Relaxed structures: P-3m1 ZrS2(0001) on Fm-3m GeTe(111)

8 cells of ZrS2(0001) on 6 of GeTe(111), with [11-20] along [1-21]; the film is strained by −1.0% and −1.0% in the plane and +1.0% along its normal. The learned potential PET-MAD placed the film on the substrate, for up to three pairs of terminations. DFT then relaxed up to 6 Å on each side of the interface, with the rest of the substrate held and the rest of the film rigid, and the same atoms of each slab alone.

The interface (42 Ge, 64 S, 42 Te and 32 Zr atoms), relaxed in r2SCAN+rVV10:
180
Lattice="0 7.2808 0 -12.6107 0 0 0 0 60.48" pbc="T T F"
Ge -10.495 6.057 7.013
Ge -6.291 6.057 7.013
Ge -2.088 6.057 7.013
Te -10.505 1.146 8.402
Te -6.301 1.146 8.402
Te -2.098 1.146 8.402
Te -12.596 4.823 8.384
Te -8.393 4.823 8.384
Te -4.189 4.823 8.384
Ge -12.603 0.042 9.937
Ge -8.399 0.042 9.937
Ge -4.196 0.042 9.937
Ge -10.504 3.708 10.455
Ge -6.301 3.708 10.455
Ge -2.097 3.708 10.455
Te -12.607 2.41 11.92
Te -8.403 2.41 11.92
Te -4.2 2.41 11.92
Te -10.508 6.015 12.005
Te -6.304 6.015 12.005
Te -2.101 6.015 12.005
Ge -10.509 1.214 13.687
Ge -6.305 1.214 13.687
Ge -2.102 1.214 13.687
Ge -8.407 4.854 13.687
Ge -4.204 4.854 13.687
Ge 0 4.854 13.687
Te -8.407 0 15.403
Te -4.204 0 15.403
Te 0 0 15.403
Te -10.509 3.64 15.403
Te -6.305 3.64 15.403
Te -2.102 3.64 15.403
Ge -8.407 2.427 17.119
Ge -4.204 2.427 17.119
Ge 0 2.427 17.119
Ge -10.509 6.067 17.119
Ge -6.305 6.067 17.119
Ge -2.102 6.067 17.119
Te -10.509 1.214 18.835
Te -6.305 1.214 18.835
Te -2.102 1.214 18.835
Te -8.407 4.854 18.835
Te -4.204 4.854 18.835
Te 0 4.854 18.835
Ge -8.407 0 20.551
Ge -4.204 0 20.551
Ge 0 0 20.551
Ge -10.509 3.64 20.551
Ge -6.305 3.64 20.551
Ge -2.102 3.64 20.551
Te -8.407 2.427 22.267
Te -4.204 2.427 22.267
Te 0 2.427 22.267
Te -10.509 6.067 22.267
Te -6.305 6.067 22.267
Te -2.102 6.067 22.267
Ge -10.509 1.214 23.984
Ge -6.305 1.214 23.984
Ge -2.102 1.214 23.984
Ge -8.407 4.854 23.984
Ge -4.204 4.854 23.984
Ge 0 4.854 23.984
Te -10.514 3.676 25.648
Te -6.303 3.679 25.646
Te -2.101 3.667 25.64
Te -8.409 0.027 25.696
Te -4.199 0.024 25.682
Te -0.005 0.028 25.682
Ge -10.473 6.011 27.199
Ge -6.343 6.01 27.197
Ge -2.105 6.072 27.173
Ge -8.408 2.406 27.695
Ge -4.2 2.372 27.656
Ge -0.007 2.369 27.655
Te -2.104 1.141 29.114
Te -8.415 5.002 29.056
Te -10.517 1.241 29.214
Te -6.301 1.273 29.244
Te -4.171 4.914 29.172
Te -0.026 4.892 29.214
Ge -2.12 3.557 30.448
Ge -10.486 3.651 30.462
Ge -6.311 3.704 30.458
S -8.404 1.242 32.954
S -2.084 1.243 33.007
S -11.586 3.045 33.011
S -5.244 3.047 32.999
S -8.42 4.831 32.984
S -2.104 4.844 33.032
S -11.555 6.662 32.978
S -5.232 6.66 32.964
Zr -10.508 1.21 34.435
Zr -7.357 6.682 34.397
Zr -4.199 1.197 34.451
Zr -7.364 3.034 34.499
Zr -10.508 4.871 34.504
Zr -4.206 4.864 34.501
Zr -1.044 6.687 34.452
Zr -1.06 3.031 34.553
S -12.598 1.196 35.937
S -6.314 1.196 35.897
S -9.473 3.023 35.923
S -3.177 3.024 35.947
S -6.328 4.876 35.912
S -0.001 4.877 35.943
S -9.442 6.691 35.902
S -3.154 6.693 35.928
S -8.416 1.216 38.893
S -2.111 1.216 38.893
S -11.569 3.037 38.893
S -5.263 3.037 38.893
S -8.416 4.857 38.893
S -2.111 4.857 38.893
S -11.569 6.677 38.893
S -5.263 6.677 38.893
Zr -10.516 1.217 40.353
Zr -4.21 1.217 40.353
Zr -7.363 3.037 40.353
Zr -1.058 3.037 40.353
Zr -10.516 4.857 40.353
Zr -4.21 4.857 40.353
Zr -7.363 6.678 40.353
Zr -1.058 6.678 40.353
S -6.314 1.218 41.811
S -0.009 1.218 41.811
S -9.467 3.038 41.811
S -3.162 3.038 41.811
S -6.314 4.858 41.811
S -0.009 4.858 41.811
S -9.467 6.678 41.811
S -3.162 6.678 41.811
S -8.416 1.216 44.806
S -2.111 1.216 44.806
S -11.569 3.037 44.806
S -5.263 3.037 44.806
S -8.416 4.857 44.806
S -2.111 4.857 44.806
S -11.569 6.677 44.806
S -5.263 6.677 44.806
Zr -10.516 1.217 46.265
Zr -4.21 1.217 46.265
Zr -7.363 3.037 46.265
Zr -1.058 3.037 46.265
Zr -10.516 4.857 46.265
Zr -4.21 4.857 46.265
Zr -7.363 6.678 46.265
Zr -1.058 6.678 46.265
S -6.314 1.218 47.724
S -0.009 1.218 47.724
S -9.467 3.038 47.724
S -3.162 3.038 47.724
S -6.314 4.858 47.724
S -0.009 4.858 47.724
S -9.467 6.678 47.724
S -3.162 6.678 47.724
S -8.416 1.22 50.636
S -2.111 1.22 50.636
S -11.569 3.04 50.636
S -5.263 3.04 50.636
S -8.416 4.86 50.636
S -2.111 4.86 50.636
S -11.569 6.68 50.636
S -5.263 6.68 50.636
Zr -10.517 1.212 52.088
Zr -4.212 1.212 52.088
Zr -7.365 3.033 52.088
Zr -1.059 3.033 52.088
Zr -10.517 4.853 52.088
Zr -4.212 4.853 52.088
Zr -7.365 6.673 52.088
Zr -1.059 6.673 52.088
S -6.315 1.219 53.544
S -0.01 1.219 53.544
S -9.468 3.039 53.544
S -3.162 3.039 53.544
S -6.315 4.859 53.544
S -0.01 4.859 53.544
S -9.468 6.679 53.544
S -3.162 6.679 53.544

The strained slab of P-3m1 ZrS2(0001) alone (64 S and 32 Zr atoms), relaxed in r2SCAN+rVV10:
96
Lattice="0 7.2808 0 -12.6107 0 0 0 0 33.6" pbc="T T F"
S -8.421 1.215 6.559
S -2.114 1.217 6.559
S -11.574 3.035 6.559
S -5.267 3.037 6.559
S -8.42 4.857 6.559
S -2.115 4.855 6.56
S -11.573 6.677 6.558
S -5.268 6.675 6.559
Zr -10.52 1.213 8.018
Zr -4.213 1.213 8.014
Zr -7.367 3.033 8.014
Zr -1.061 3.034 8.02
Zr -10.52 4.853 8.013
Zr -4.214 4.854 8.018
Zr -7.366 6.675 8.018
Zr -1.062 6.674 8.015
S -6.315 1.219 9.468
S -0.01 1.217 9.47
S -9.468 3.039 9.468
S -3.164 3.038 9.472
S -6.315 4.858 9.469
S -0.01 4.859 9.469
S -9.469 6.677 9.468
S -3.163 6.679 9.469
S -8.417 1.208 12.391
S -2.112 1.208 12.391
S -11.57 3.028 12.391
S -5.264 3.028 12.391
S -8.417 4.848 12.391
S -2.112 4.848 12.391
S -11.57 6.668 12.391
S -5.264 6.668 12.391
Zr -10.517 1.208 13.85
Zr -4.211 1.208 13.85
Zr -7.364 3.029 13.85
Zr -1.059 3.029 13.85
Zr -10.517 4.849 13.85
Zr -4.211 4.849 13.85
Zr -7.364 6.669 13.85
Zr -1.059 6.669 13.85
S -6.316 1.209 15.309
S -0.01 1.209 15.309
S -9.468 3.029 15.309
S -3.163 3.029 15.309
S -6.316 4.85 15.309
S -0.01 4.85 15.309
S -9.468 6.67 15.309
S -3.163 6.67 15.309
S -8.417 1.208 18.303
S -2.112 1.208 18.303
S -11.57 3.028 18.303
S -5.264 3.028 18.303
S -8.417 4.848 18.303
S -2.112 4.848 18.303
S -11.57 6.668 18.303
S -5.264 6.668 18.303
Zr -10.517 1.208 19.763
Zr -4.211 1.208 19.763
Zr -7.364 3.029 19.763
Zr -1.059 3.029 19.763
Zr -10.517 4.849 19.763
Zr -4.211 4.849 19.763
Zr -7.364 6.669 19.763
Zr -1.059 6.669 19.763
S -6.316 1.209 21.221
S -0.01 1.209 21.221
S -9.468 3.029 21.221
S -3.163 3.029 21.221
S -6.316 4.85 21.221
S -0.01 4.85 21.221
S -9.468 6.67 21.221
S -3.163 6.67 21.221
S -8.417 1.211 24.134
S -2.112 1.211 24.134
S -11.57 3.031 24.134
S -5.264 3.031 24.134
S -8.417 4.851 24.134
S -2.112 4.851 24.134
S -11.57 6.672 24.134
S -5.264 6.672 24.134
Zr -10.518 1.204 25.585
Zr -4.213 1.204 25.585
Zr -7.366 3.024 25.585
Zr -1.06 3.024 25.585
Zr -10.518 4.844 25.585
Zr -4.213 4.844 25.585
Zr -7.366 6.664 25.585
Zr -1.06 6.664 25.585
S -6.316 1.21 27.042
S -0.011 1.21 27.042
S -9.469 3.03 27.042
S -3.164 3.03 27.042
S -6.316 4.85 27.042
S -0.011 4.85 27.042
S -9.469 6.671 27.042
S -3.164 6.671 27.042
